Relaxed point defects in WSeS (P-3m1)

Each is one defect in a periodic cell, named by the atoms that it adds and removes. Nearby atoms may have rearranged, and its site needn't be the most stable one. Unless it was free, the lattice is the bulk crystal's, which may come from another functional.

One interstitial Mg atom (MgS38Se38W38, charge +1, atomic moments summing to 0.7 μB), relaxed in r2SCAN+rVV10:
115
Lattice="-11.3174 -8.401 0 -12.9342 5.6007 0 -6.4671 0 -12.8296" pbc="T T T"
S -24.258 -4.664 -11.264
S -21.027 -4.666 -11.26
S -17.784 -4.673 -11.254
S -14.541 -4.665 -11.264
S -25.861 -1.864 -11.26
S -22.637 -1.868 -11.268
S -19.402 -1.877 -11.264
S -16.165 -1.877 -11.266
S -12.929 -1.866 -11.265
S -9.699 -1.868 -11.253
S -24.245 0.934 -11.263
S -21.019 0.923 -11.262
S -17.785 0.922 -11.261
S -14.558 0.934 -11.266
S -11.327 0.935 -11.263
S -16.171 3.734 -11.253
S -16.15 -7.461 -11.224
S -8.1 0.939 -11.223
S -19.402 3.714 -11.225
W -17.786 -6.523 -9.701
W -14.528 -6.52 -9.72
W -25.872 -3.732 -9.73
W -22.64 -3.73 -9.736
W -19.404 -3.74 -9.732
W -16.163 -3.741 -9.732
W -12.931 -3.733 -9.736
W -24.247 -0.934 -9.734
W -21.023 -0.94 -9.737
W -17.783 -0.942 -9.738
W -14.551 -0.935 -9.741
W -11.317 -0.93 -9.732
W -8.095 -0.944 -9.7
W -19.404 1.842 -9.722
W -22.631 1.863 -9.73
W -16.172 1.863 -9.732
W -12.941 1.867 -9.738
W -9.725 1.875 -9.722
W -17.776 4.657 -9.7
Se -16.157 -7.464 -8.016
Se -21.026 -4.663 -8.029
Se -17.785 -4.657 -8.023
Se -14.541 -4.66 -8.026
Se -11.317 -4.669 -8.036
Se -25.858 -1.867 -8.027
Se -22.636 -1.869 -8.033
Se -19.401 -1.871 -8.039
Se -16.163 -1.87 -8.041
Se -12.936 -1.866 -8.038
Se -9.715 -1.877 -8.02
Se -21.022 0.92 -8.028
Se -17.782 0.918 -8.032
Se -14.553 0.928 -8.039
Se -11.331 0.934 -8.029
Se -8.097 0.937 -8.017
Se -19.404 3.716 -8.013
Se -16.157 3.722 -8.021
Se -12.936 3.732 -8.037
Se -17.783 -6.532 -4.792
Se -14.561 -6.522 -4.809
Se -11.315 -6.516 -4.817
Se -22.622 -3.737 -4.813
Se -19.388 -3.734 -4.801
Se -16.166 -3.728 -4.79
Se -12.936 -3.718 -4.798
Se -9.697 -3.72 -4.801
Se -21.004 -0.924 -4.809
Se -17.783 -0.934 -4.791
Se -14.555 -0.93 -4.789
Se -11.318 -0.929 -4.791
Se -8.083 -0.931 -4.796
Se -4.861 -0.933 -4.802
Se -19.401 1.869 -4.794
Se -16.177 1.86 -4.803
Se -12.934 1.857 -4.807
Se -9.693 1.863 -4.8
Se -14.562 4.664 -4.814
W -12.942 -7.457 -3.129
W -20.994 -4.675 -3.108
W -17.778 -4.667 -3.091
W -14.547 -4.663 -3.098
W -8.087 -4.663 -3.1
W -11.315 -4.642 -3.108
W -22.623 -1.856 -3.13
W -19.402 -1.87 -3.098
W -16.168 -1.865 -3.089
W -12.936 -1.858 -3.091
W -9.696 -1.86 -3.093
W -6.472 -1.866 -3.095
W -17.788 0.933 -3.093
W -14.556 0.941 -3.098
W -11.315 0.94 -3.098
W -8.079 0.929 -3.094
W -4.847 0.931 -3.099
W -16.191 3.72 -3.11
W -12.933 3.723 -3.129
S -14.548 -6.534 -1.576
S -11.317 -6.514 -1.605
S -22.618 -3.739 -1.607
S -19.392 -3.735 -1.567
S -16.161 -3.734 -1.563
S -12.934 -3.722 -1.569
S -9.699 -3.723 -1.568
S -6.474 -3.734 -1.567
S -21.02 -0.932 -1.577
S -17.79 -0.934 -1.564
S -14.554 -0.923 -1.564
S -11.316 -0.924 -1.565
S -8.082 -0.932 -1.561
S -4.858 -0.936 -1.57
S -16.177 1.865 -1.566
S -12.935 1.873 -1.576
S -9.692 1.866 -1.57
S -6.461 1.864 -1.566
S -14.569 4.661 -1.606
Mg 0 0 0

One interstitial Mg atom (MgS38Se38W38), relaxed in r2SCAN+rVV10:
115
Lattice="-11.3174 -8.401 0 -12.9342 5.6007 0 -6.4671 0 -12.8296" pbc="T T T"
S -24.26 -4.663 -11.261
S -21.03 -4.671 -11.256
S -17.786 -4.677 -11.253
S -14.541 -4.668 -11.266
S -25.863 -1.863 -11.257
S -22.64 -1.868 -11.269
S -19.405 -1.88 -11.263
S -16.165 -1.881 -11.264
S -12.928 -1.868 -11.263
S -24.245 0.933 -11.26
S -21.019 0.921 -11.259
S -17.789 0.921 -11.259
S -14.559 0.933 -11.266
S -11.328 0.933 -11.264
S -16.173 3.733 -11.252
S -16.152 -7.465 -11.223
S -9.699 -1.87 -11.25
S -8.1 0.934 -11.222
S -19.404 3.715 -11.225
W -17.789 -6.527 -9.698
W -14.53 -6.516 -9.715
W -25.876 -3.73 -9.728
W -22.643 -3.726 -9.734
W -19.406 -3.743 -9.731
W -16.162 -3.747 -9.73
W -12.934 -3.737 -9.734
W -24.247 -0.934 -9.73
W -21.028 -0.943 -9.735
W -17.785 -0.945 -9.738
W -14.552 -0.934 -9.74
W -11.316 -0.928 -9.73
W -8.095 -0.946 -9.695
W -19.407 1.847 -9.717
W -22.632 1.862 -9.726
W -16.174 1.863 -9.731
W -12.943 1.865 -9.738
W -9.726 1.868 -9.718
W -17.783 4.653 -9.697
Se -16.161 -7.467 -8.009
Se -21.029 -4.667 -8.026
Se -17.788 -4.66 -8.02
Se -14.543 -4.662 -8.018
Se -11.319 -4.671 -8.03
Se -25.861 -1.868 -8.022
Se -22.64 -1.87 -8.025
Se -19.402 -1.874 -8.037
Se -16.164 -1.872 -8.04
Se -12.936 -1.868 -8.036
Se -9.719 -1.879 -8.014
Se -21.023 0.917 -8.023
Se -17.785 0.915 -8.03
Se -14.555 0.928 -8.036
Se -11.333 0.933 -8.023
Se -8.097 0.934 -8.01
Se -19.408 3.716 -8
Se -16.16 3.718 -8.016
Se -12.939 3.731 -8.035
Se -17.78 -6.53 -4.794
Se -14.56 -6.517 -4.814
Se -11.311 -6.514 -4.829
Se -22.623 -3.732 -4.82
Se -19.386 -3.731 -4.807
Se -16.164 -3.726 -4.793
Se -12.934 -3.714 -4.8
Se -9.696 -3.716 -4.807
Se -21 -0.919 -4.816
Se -17.783 -0.93 -4.794
Se -14.556 -0.927 -4.789
Se -11.318 -0.925 -4.793
Se -8.08 -0.929 -4.804
Se -4.858 -0.93 -4.807
Se -19.4 1.873 -4.799
Se -16.176 1.864 -4.811
Se -12.932 1.861 -4.81
Se -9.691 1.868 -4.803
Se -14.558 4.669 -4.821
W -12.937 -7.452 -3.133
W -20.993 -4.666 -3.112
W -17.777 -4.664 -3.092
W -14.546 -4.662 -3.099
W -8.087 -4.66 -3.104
W -11.312 -4.646 -3.112
W -22.625 -1.853 -3.134
W -19.403 -1.87 -3.099
W -16.167 -1.864 -3.089
W -12.934 -1.854 -3.092
W -9.692 -1.855 -3.095
W -6.473 -1.864 -3.099
W -17.785 0.939 -3.096
W -14.558 0.948 -3.099
W -11.314 0.945 -3.098
W -8.076 0.927 -3.096
W -4.843 0.932 -3.102
W -16.189 3.718 -3.114
W -12.931 3.728 -3.132
S -14.546 -6.532 -1.577
S -11.314 -6.513 -1.605
S -22.62 -3.732 -1.608
S -19.391 -3.731 -1.566
S -16.16 -3.732 -1.563
S -12.93 -3.719 -1.571
S -9.7 -3.719 -1.571
S -6.475 -3.731 -1.569
S -21.02 -0.928 -1.58
S -17.792 -0.93 -1.567
S -14.554 -0.917 -1.566
S -11.314 -0.918 -1.566
S -8.079 -0.93 -1.56
S -4.857 -0.936 -1.573
S -16.178 1.87 -1.564
S -12.934 1.879 -1.577
S -9.689 1.872 -1.573
S -6.459 1.865 -1.569
S -14.568 4.667 -1.607
Mg -0.001 0.001 0

One interstitial Mg atom (MgS18Se18W18, charge +2), relaxed in HSE06:
55
Lattice="9.7007 0 0 4.8503 8.401 0 0 0 12.8296" pbc="T T T"
S 1.607 0.95 1.65
S 4.834 0.945 1.619
S 8.06 0.956 1.645
S 3.216 3.746 1.618
S 6.453 3.747 1.615
S 9.684 3.75 1.625
S 4.836 6.534 1.644
S 8.07 6.545 1.625
S 11.299 6.545 1.625
W 3.229 1.884 3.127
W 6.433 1.883 3.127
W 4.829 4.657 3.127
W 8.062 4.675 3.131
W 11.299 4.675 3.131
W 9.68 7.477 3.131
W 12.903 7.471 3.148
W 9.68 1.89 3.151
W 6.459 7.467 3.15
Se 1.611 0.95 4.807
Se 4.835 0.948 4.806
Se 8.058 0.951 4.808
Se 3.22 3.744 4.806
Se 6.45 3.745 4.806
Se 9.685 3.755 4.812
Se 4.833 6.534 4.807
Se 8.075 6.542 4.812
Se 11.297 6.543 4.81
Se 3.227 1.878 8.009
Se 6.448 1.879 8.007
Se 9.69 1.887 8.011
Se 4.839 4.667 8.007
Se 8.074 4.677 8.013
Se 11.303 4.677 8.013
Se 6.466 7.471 8.012
Se 9.688 7.473 8.013
Se 12.912 7.47 8.012
W 4.843 0.944 9.688
W 1.62 0.952 9.671
W 8.065 0.954 9.668
W 3.225 3.747 9.688
W 6.461 3.747 9.688
W 9.694 3.764 9.692
W 4.844 6.532 9.668
W 8.092 6.538 9.692
W 11.295 6.537 9.692
S 3.225 1.876 11.194
S 6.453 1.876 11.194
S 9.687 1.887 11.175
S 4.839 4.672 11.194
S 8.07 4.674 11.204
S 11.307 4.674 11.201
S 6.464 7.468 11.175
S 9.69 7.476 11.2
S 12.916 7.47 11.17
Mg 9.688 0.011 12.823

One interstitial Mg atom (MgS18Se18W18), relaxed in HSE06:
55
Lattice="9.7007 0 0 4.8503 8.401 0 0 0 12.8296" pbc="T T T"
Mg 9.698 0 0
S 4.85 0.93 1.637
S 3.244 3.725 1.646
S 6.442 3.718 1.65
S 9.695 3.726 1.648
S 4.845 6.536 1.648
S 1.621 0.928 1.671
S 8.081 0.924 1.665
S 8.077 6.521 1.657
S 11.304 6.523 1.662
W 6.449 1.849 3.163
W 3.249 1.86 3.162
W 9.694 1.867 3.177
W 8.068 4.642 3.156
W 11.315 4.635 3.155
W 4.837 4.681 3.166
W 6.459 7.453 3.178
W 9.679 7.476 3.159
W 12.928 7.451 3.178
Se 4.848 0.931 4.845
Se 3.246 3.726 4.841
Se 6.446 3.724 4.834
Se 9.694 3.735 4.838
Se 8.086 6.511 4.84
Se 11.292 6.513 4.837
Se 1.615 0.931 4.851
Se 8.085 0.924 4.853
Se 4.848 6.544 4.865
Se 3.261 1.887 7.989
Se 6.467 1.888 7.986
Se 9.704 1.856 7.962
Se 4.859 4.665 7.989
Se 8.106 4.676 7.993
Se 11.307 4.674 7.985
Se 6.468 7.476 7.972
Se 9.704 7.469 7.982
Se 12.938 7.469 7.976
W 1.625 0.948 9.649
W 8.094 0.946 9.648
W 4.859 6.532 9.649
W 4.874 0.924 9.668
W 9.715 3.719 9.66
W 3.237 3.764 9.671
W 6.484 3.757 9.67
W 11.303 6.539 9.665
W 8.103 6.551 9.663
S 3.249 1.877 11.165
S 6.476 1.878 11.169
S 9.708 1.864 11.178
S 4.858 4.674 11.177
S 8.111 4.681 11.176
S 11.309 4.674 11.18
S 6.471 7.476 11.161
S 9.702 7.469 11.189
S 12.932 7.47 11.155

One interstitial P atom (PS18Se18W18, charge -3), loosely relaxed in r2SCAN+rVV10:
55
Lattice="9.7007 0 0 4.8503 8.401 0 0 0 12.8296" pbc="T T T"
S 1.607 0.921 1.401
S 4.847 0.905 1.392
S 8.092 0.92 1.402
S 3.214 3.732 1.394
S 6.493 3.743 1.391
S 9.703 3.734 1.438
S 4.851 6.535 1.405
S 8.096 6.522 1.436
S 11.301 6.515 1.442
W 9.696 1.847 2.94
W 3.238 1.859 2.892
W 6.456 1.869 2.88
W 4.853 4.641 2.882
W 6.458 7.462 2.94
W 12.934 7.459 2.941
W 11.319 4.641 2.965
W 8.08 4.651 2.961
W 9.691 7.469 2.963
Se 1.631 0.932 4.648
Se 4.857 0.95 4.628
Se 3.257 3.716 4.629
Se 6.449 3.716 4.62
Se 8.072 0.925 4.652
Se 9.701 3.708 4.665
Se 4.846 6.515 4.652
Se 8.075 6.532 4.66
Se 11.323 6.528 4.66
P 9.697 -0.001 6.415
Se 3.23 1.87 8.167
Se 6.478 1.866 8.166
Se 9.706 1.881 8.172
Se 4.851 4.69 8.162
Se 8.104 4.681 8.206
Se 11.296 4.682 8.197
Se 9.698 7.448 8.198
Se 6.482 7.471 8.178
Se 12.924 7.467 8.175
W 1.618 0.939 9.885
W 4.862 0.929 9.862
W 8.095 0.937 9.886
W 6.472 3.747 9.864
W 3.233 3.758 9.861
W 9.701 3.757 9.944
W 8.098 6.529 9.944
W 11.315 6.539 9.935
W 4.856 6.551 9.887
S 3.252 1.883 11.384
S 6.457 1.877 11.39
S 9.702 1.863 11.421
S 4.85 4.664 11.388
S 8.06 4.656 11.434
S 11.339 4.666 11.433
S 6.461 7.478 11.423
S 9.706 7.493 11.434
S 12.946 7.477 11.425

One interstitial P atom (PS18Se18W18, charge -1), loosely relaxed in r2SCAN+rVV10:
55
Lattice="9.7007 0 0 4.8503 8.401 0 0 0 12.8296" pbc="T T T"
S 4.85 0.925 1.684
S 3.229 3.722 1.684
S 6.474 3.72 1.686
S 4.85 6.536 1.686
S 8.08 6.523 1.683
S 11.321 6.523 1.684
S 1.655 0.903 1.756
S 8.047 0.904 1.759
S 9.701 3.771 1.763
W 3.242 1.854 3.234
W 6.45 1.854 3.234
W 9.697 1.855 3.25
W 4.849 4.657 3.207
W 8.076 4.67 3.237
W 11.323 4.666 3.237
W 6.475 7.446 3.236
W 12.923 7.444 3.236
W 9.696 7.452 3.21
Se 1.628 0.921 4.927
Se 4.849 0.913 4.916
Se 8.073 0.919 4.928
Se 3.249 3.73 4.909
Se 6.459 3.73 4.909
Se 9.703 3.736 4.928
Se 4.852 6.515 4.909
Se 8.092 6.53 4.918
Se 11.309 6.53 4.919
Se 3.281 1.901 7.846
Se 6.425 1.893 7.844
Se 9.706 1.871 7.843
Se 8.035 4.69 7.843
Se 11.371 4.693 7.844
Se 6.462 7.418 7.845
Se 12.933 7.422 7.844
Se 4.854 4.672 7.91
Se 9.695 7.466 7.9
W 1.699 0.891 9.476
W 8.019 0.899 9.476
W 9.705 3.831 9.472
W 4.856 0.955 9.572
W 3.236 3.738 9.583
W 6.482 3.73 9.58
W 8.064 6.524 9.569
W 11.337 6.53 9.571
W 4.852 6.555 9.58
P 9.708 1.873 10.778
S 6.492 1.849 11.092
S 3.213 1.853 11.09
S 4.856 4.672 11.108
S 8.108 4.654 11.093
S 11.294 4.656 11.091
S 6.47 7.496 11.094
S 9.696 7.463 11.092
S 12.929 7.5 11.092
S 9.701 1.877 12.684

One interstitial P atom (PS18Se18W18, charge +1), loosely relaxed in r2SCAN+rVV10:
55
Lattice="9.7007 0 0 4.8503 8.401 0 0 0 12.8296" pbc="T T T"
S 1.611 1.026 1.627
S 4.846 1.024 1.618
S 8.081 1.023 1.63
S 3.225 3.833 1.626
S 6.472 3.832 1.627
S 4.848 6.623 1.619
S 8.072 6.629 1.627
S 11.322 6.625 1.628
S 9.694 3.919 1.764
W 3.223 1.958 3.145
W 6.461 1.956 3.146
W 4.845 4.749 3.148
W 9.694 7.551 3.148
W 9.692 1.964 3.164
W 8.047 4.785 3.196
W 11.34 4.781 3.197
W 6.459 7.559 3.151
W 12.93 7.557 3.152
Se 1.612 1.029 4.843
Se 4.846 1.022 4.83
Se 8.082 1.027 4.844
Se 4.848 6.621 4.836
Se 3.249 3.815 4.858
Se 6.449 3.813 4.858
Se 9.698 3.837 4.872
Se 8.077 6.65 4.86
Se 11.319 6.648 4.86
Se 3.264 1.783 7.896
Se 6.434 1.777 7.895
Se 6.475 7.286 7.873
Se 9.699 7.342 7.927
Se 12.936 7.301 7.876
Se 9.712 1.752 7.998
Se 4.861 4.54 7.956
Se 8.122 4.51 8.002
Se 11.289 4.512 8
W 1.748 0.716 9.563
W 7.977 0.738 9.559
W 4.852 0.829 9.618
W 4.859 6.427 9.618
W 8.069 6.427 9.622
W 11.342 6.432 9.617
W 3.253 3.609 9.653
W 6.472 3.602 9.654
W 9.71 3.633 9.792
P 9.716 1.417 10.9
S 9.705 7.353 11.148
S 3.245 1.728 11.161
S 6.46 1.721 11.16
S 4.859 4.558 11.165
S 7.994 4.641 11.185
S 11.417 4.645 11.176
S 6.481 7.32 11.169
S 12.928 7.332 11.157
S 9.709 2.736 12.327

One interstitial P atom (PS18Se18W18, charge -2, atomic moments summing to 0.7 μB), loosely relaxed in r2SCAN+rVV10:
55
Lattice="9.7007 0 0 4.8503 8.401 0 0 0 12.8296" pbc="T T T"
S 4.896 0.941 1.399
S 1.653 0.97 1.402
S 8.13 0.964 1.417
S 3.257 3.791 1.403
S 6.515 3.782 1.409
S 9.736 3.779 1.444
S 4.887 6.584 1.432
S 8.13 6.561 1.442
S 11.345 6.56 1.452
W 3.288 1.912 2.892
W 6.496 1.913 2.899
W 9.743 1.896 2.944
W 4.892 4.688 2.909
W 8.113 4.695 2.974
W 11.354 4.69 2.972
W 6.508 7.516 2.95
W 9.73 7.503 2.969
W 12.967 7.51 2.966
Se 1.696 0.997 4.622
Se 4.892 0.991 4.632
Se 3.292 3.76 4.637
Se 6.489 3.76 4.64
Se 8.114 0.983 4.655
Se 9.739 3.757 4.668
Se 4.892 6.575 4.667
Se 8.115 6.575 4.668
Se 11.356 6.569 4.673
P 4.852 8.399 6.413
Se 3.197 1.829 8.153
Se 6.438 1.823 8.158
Se 9.661 1.824 8.16
Se 4.814 4.641 8.158
Se 8.064 4.639 8.186
Se 11.261 4.639 8.189
Se 6.438 7.416 8.17
Se 9.66 7.407 8.194
Se 12.856 7.401 8.204
W 1.586 0.888 9.859
W 4.823 0.895 9.856
W 8.045 0.882 9.876
W 3.199 3.708 9.854
W 6.44 3.703 9.852
W 9.661 3.71 9.916
W 4.81 6.502 9.882
W 8.057 6.484 9.927
W 11.265 6.486 9.934
S 3.208 1.838 11.374
S 6.423 1.837 11.384
S 9.666 1.814 11.394
S 4.817 4.619 11.382
S 8.038 4.616 11.417
S 11.296 4.607 11.423
S 6.423 7.434 11.409
S 12.9 7.428 11.424
S 9.656 7.457 11.427

One interstitial P atom (PS18Se18W18, atomic moments summing to 0.8 μB), loosely relaxed in r2SCAN+rVV10:
55
Lattice="9.7007 0 0 4.8503 8.401 0 0 0 12.8296" pbc="T T T"
S 1.624 0.877 1.737
S 4.836 0.921 1.662
S 8.05 0.898 1.725
S 3.215 3.719 1.658
S 6.457 3.718 1.667
S 4.836 6.521 1.669
S 8.06 6.516 1.666
S 11.31 6.518 1.665
S 9.67 3.77 1.769
W 6.44 1.847 3.207
W 9.676 1.843 3.239
W 3.222 1.853 3.202
W 4.831 4.645 3.185
W 8.045 4.669 3.224
W 11.317 4.66 3.214
W 6.456 7.427 3.221
W 9.681 7.444 3.186
W 12.909 7.438 3.214
Se 1.614 0.913 4.906
Se 4.832 0.909 4.886
Se 8.056 0.911 4.91
Se 3.229 3.718 4.89
Se 6.439 3.715 4.895
Se 9.688 3.733 4.909
Se 4.832 6.504 4.895
Se 8.078 6.527 4.905
Se 11.294 6.525 4.897
Se 3.286 1.896 7.857
Se 6.44 1.891 7.861
Se 9.714 1.868 7.881
Se 4.865 4.673 7.922
Se 8.054 4.687 7.862
Se 11.368 4.692 7.858
Se 6.472 7.424 7.863
Se 12.945 7.43 7.862
Se 9.707 7.468 7.908
W 1.723 0.894 9.507
W 8.017 0.895 9.514
W 9.72 3.835 9.509
W 4.867 0.953 9.586
W 3.241 3.736 9.591
W 6.492 3.73 9.594
W 8.077 6.528 9.583
W 11.345 6.534 9.583
W 4.861 6.554 9.596
P 9.714 1.85 10.798
S 3.239 1.857 11.106
S 6.491 1.855 11.115
S 4.862 4.669 11.119
S 8.109 4.668 11.11
S 11.316 4.673 11.104
S 6.484 7.481 11.113
S 9.707 7.464 11.107
S 12.937 7.487 11.116
S 9.883 2.09 12.712

One interstitial P atom (PS18Se18W18, charge +1), loosely relaxed in HSE06:
55
Lattice="9.7007 0 0 4.8503 8.401 0 0 0 12.8296" pbc="T T T"
S 1.607 1.032 1.654
S 4.845 1.026 1.651
S 8.081 1.029 1.656
S 3.223 3.837 1.66
S 6.471 3.836 1.661
S 4.846 6.627 1.653
S 8.071 6.63 1.659
S 11.32 6.627 1.66
S 9.693 3.918 1.778
W 3.22 1.961 3.156
W 6.46 1.958 3.157
W 9.69 1.969 3.172
W 4.843 4.753 3.161
W 8.05 4.786 3.206
W 11.334 4.782 3.205
W 6.458 7.565 3.162
W 9.691 7.554 3.161
W 12.927 7.562 3.162
Se 1.611 1.035 4.831
Se 4.846 1.027 4.819
Se 8.083 1.033 4.832
Se 3.249 3.819 4.846
Se 6.449 3.817 4.847
Se 4.849 6.626 4.825
Se 8.076 6.656 4.849
Se 11.321 6.653 4.848
Se 9.698 3.841 4.86
Se 3.265 1.777 7.909
Se 6.432 1.772 7.907
Se 6.477 7.281 7.885
Se 9.699 7.337 7.939
Se 12.936 7.295 7.888
Se 9.711 1.751 8.019
Se 4.861 4.534 7.969
Se 8.123 4.504 8.012
Se 11.288 4.506 8.011
W 1.745 0.714 9.557
W 7.981 0.736 9.552
W 4.853 0.826 9.606
W 3.254 3.606 9.643
W 6.476 3.598 9.644
W 4.861 6.427 9.607
W 8.072 6.42 9.611
W 11.345 6.426 9.607
W 9.713 3.635 9.788
P 9.716 1.416 10.89
S 3.248 1.724 11.13
S 6.459 1.717 11.129
S 4.861 4.555 11.132
S 6.484 7.316 11.137
S 9.707 7.349 11.115
S 12.929 7.328 11.125
S 7.994 4.637 11.158
S 11.421 4.642 11.151
S 9.708 2.732 12.288

One interstitial P atom (PS18Se18W18, atomic moments summing to 0.8 μB), relaxed in HSE06:
55
Lattice="9.7007 0 0 4.8503 8.401 0 0 0 12.8296" pbc="T T T"
S 4.832 0.921 1.701
S 8.048 0.901 1.749
S 3.211 3.72 1.699
S 6.454 3.719 1.706
S 4.832 6.522 1.707
S 8.056 6.516 1.706
S 11.306 6.518 1.704
S 1.618 0.88 1.765
S 9.666 3.77 1.796
W 6.439 1.846 3.221
W 9.672 1.844 3.247
W 3.216 1.851 3.217
W 4.827 4.645 3.204
W 8.043 4.668 3.241
W 11.309 4.659 3.23
W 6.451 7.431 3.236
W 9.675 7.444 3.205
W 12.906 7.442 3.228
Se 1.61 0.916 4.898
Se 4.83 0.911 4.879
Se 8.056 0.914 4.901
Se 3.227 3.72 4.884
Se 6.436 3.716 4.888
Se 9.685 3.732 4.903
Se 4.829 6.505 4.888
Se 8.075 6.529 4.9
Se 11.293 6.527 4.89
Se 3.289 1.895 7.864
Se 6.442 1.889 7.869
Se 9.716 1.867 7.894
Se 4.867 4.672 7.93
Se 8.056 4.685 7.869
Se 11.37 4.69 7.865
Se 6.475 7.422 7.869
Se 12.946 7.428 7.87
Se 9.709 7.466 7.916
W 1.724 0.897 9.494
W 8.024 0.897 9.503
W 9.726 3.831 9.498
W 4.869 0.954 9.57
W 3.244 3.735 9.574
W 6.498 3.728 9.578
W 8.08 6.527 9.565
W 11.35 6.532 9.567
W 4.865 6.557 9.579
P 9.717 1.847 10.796
S 3.241 1.857 11.071
S 6.492 1.854 11.079
S 4.865 4.669 11.078
S 8.113 4.667 11.073
S 11.32 4.672 11.07
S 6.489 7.482 11.073
S 9.71 7.464 11.068
S 12.938 7.486 11.079
S 9.896 2.089 12.688

One interstitial P atom (PS18Se18W18, charge -1), relaxed in HSE06:
55
Lattice="9.7007 0 0 4.8503 8.401 0 0 0 12.8296" pbc="T T T"
S 4.848 0.927 1.725
S 3.227 3.723 1.725
S 6.473 3.721 1.726
S 4.848 6.537 1.727
S 8.077 6.523 1.725
S 11.32 6.523 1.726
S 1.651 0.905 1.788
S 8.047 0.905 1.789
S 9.699 3.769 1.794
W 4.847 4.658 3.226
W 9.693 7.452 3.23
W 3.238 1.854 3.251
W 6.45 1.854 3.252
W 9.694 1.854 3.263
W 8.074 4.668 3.254
W 11.319 4.665 3.254
W 6.471 7.448 3.253
W 12.921 7.446 3.254
Se 1.626 0.924 4.922
Se 4.848 0.914 4.912
Se 8.074 0.922 4.923
Se 3.249 3.733 4.905
Se 6.457 3.732 4.905
Se 9.703 3.736 4.923
Se 4.852 6.516 4.905
Se 8.091 6.532 4.914
Se 11.308 6.531 4.914
Se 6.424 1.891 7.85
Se 8.034 4.689 7.847
Se 11.373 4.692 7.849
Se 6.463 7.415 7.85
Se 12.934 7.419 7.849
Se 3.282 1.9 7.852
Se 9.706 1.869 7.851
Se 4.855 4.671 7.917
Se 9.696 7.464 7.906
W 1.696 0.896 9.459
W 8.027 0.902 9.459
W 9.707 3.825 9.455
W 8.064 6.523 9.549
W 4.858 0.956 9.553
W 3.237 3.736 9.564
W 6.486 3.728 9.561
W 11.341 6.529 9.551
W 4.855 6.557 9.561
P 9.71 1.874 10.783
S 9.697 7.462 11.049
S 6.496 1.847 11.052
S 3.213 1.851 11.051
S 4.858 4.672 11.065
S 8.113 4.653 11.052
S 11.295 4.655 11.05
S 6.472 7.498 11.053
S 12.931 7.502 11.052
S 9.703 1.876 12.668

One interstitial P atom (PS18Se18W18, charge -3), relaxed in HSE06:
55
Lattice="9.7007 0 0 4.8503 8.401 0 0 0 12.8296" pbc="T T T"
S 1.604 0.92 1.431
S 4.846 0.902 1.423
S 8.093 0.918 1.434
S 3.211 3.733 1.425
S 6.494 3.744 1.423
S 4.849 6.538 1.436
S 9.701 3.733 1.468
S 8.094 6.521 1.466
S 11.299 6.514 1.473
W 9.696 1.845 2.949
W 3.234 1.857 2.899
W 6.456 1.868 2.886
W 4.851 4.643 2.888
W 6.457 7.462 2.948
W 11.314 4.641 2.973
W 8.081 4.652 2.969
W 9.689 7.466 2.971
W 12.931 7.457 2.952
Se 1.622 0.927 4.642
Se 8.083 0.923 4.645
Se 4.858 0.953 4.608
Se 3.26 3.717 4.608
Se 6.45 3.717 4.6
Se 9.703 3.708 4.646
Se 4.849 6.526 4.644
Se 8.075 6.534 4.642
Se 11.324 6.529 4.641
P 9.698 -0.001 6.414
Se 3.229 1.869 8.185
Se 6.478 1.863 8.184
Se 9.704 1.87 8.18
Se 4.85 4.69 8.18
Se 8.104 4.68 8.226
Se 11.293 4.681 8.218
Se 9.696 7.444 8.218
Se 6.472 7.474 8.184
Se 12.933 7.472 8.181
W 1.622 0.941 9.874
W 4.864 0.932 9.855
W 8.096 0.936 9.877
W 6.471 3.746 9.856
W 3.238 3.757 9.854
W 9.702 3.755 9.938
W 8.098 6.53 9.938
W 11.32 6.541 9.928
W 4.856 6.553 9.878
S 3.253 1.884 11.353
S 6.458 1.877 11.359
S 9.703 1.86 11.389
S 4.852 4.665 11.358
S 8.059 4.654 11.403
S 11.342 4.665 11.401
S 6.46 7.48 11.392
S 9.707 7.496 11.403
S 12.948 7.479 11.396

One interstitial P atom (PS18Se18W18, charge -2, atomic moments summing to 0.7 μB), relaxed in HSE06:
55
Lattice="9.7007 0 0 4.8503 8.401 0 0 0 12.8296" pbc="T T T"
S 4.896 0.943 1.43
S 1.652 0.973 1.431
S 8.132 0.967 1.446
S 3.256 3.796 1.434
S 6.518 3.787 1.439
S 9.736 3.781 1.473
S 4.888 6.589 1.46
S 8.13 6.564 1.471
S 11.344 6.563 1.48
W 3.285 1.914 2.899
W 6.497 1.916 2.905
W 4.892 4.695 2.918
W 9.742 1.898 2.952
W 8.115 4.7 2.98
W 11.351 4.693 2.978
W 6.508 7.519 2.958
W 9.729 7.504 2.976
W 12.965 7.511 2.972
Se 1.69 0.997 4.617
Se 4.894 0.997 4.612
Se 8.123 0.983 4.645
Se 3.295 3.763 4.617
Se 6.491 3.763 4.62
Se 9.741 3.76 4.649
Se 8.116 6.58 4.649
Se 4.893 6.589 4.654
Se 11.358 6.574 4.653
P 4.852 8.399 6.413
Se 3.195 1.824 8.173
Se 6.436 1.818 8.177
Se 9.66 1.81 8.173
Se 4.812 4.638 8.177
Se 8.062 4.635 8.206
Se 11.258 4.635 8.208
Se 6.43 7.416 8.181
Se 9.658 7.401 8.214
Se 12.863 7.401 8.21
W 3.202 3.705 9.848
W 6.438 3.698 9.846
W 1.588 0.887 9.854
W 4.824 0.894 9.85
W 8.045 0.879 9.868
W 9.661 3.703 9.908
W 4.811 6.5 9.874
W 8.055 6.482 9.921
W 11.268 6.484 9.927
S 3.209 1.835 11.346
S 6.423 1.834 11.354
S 9.665 1.809 11.366
S 4.817 4.617 11.353
S 8.035 4.611 11.387
S 11.297 4.602 11.392
S 6.421 7.431 11.38
S 12.901 7.425 11.394
S 9.657 7.455 11.396
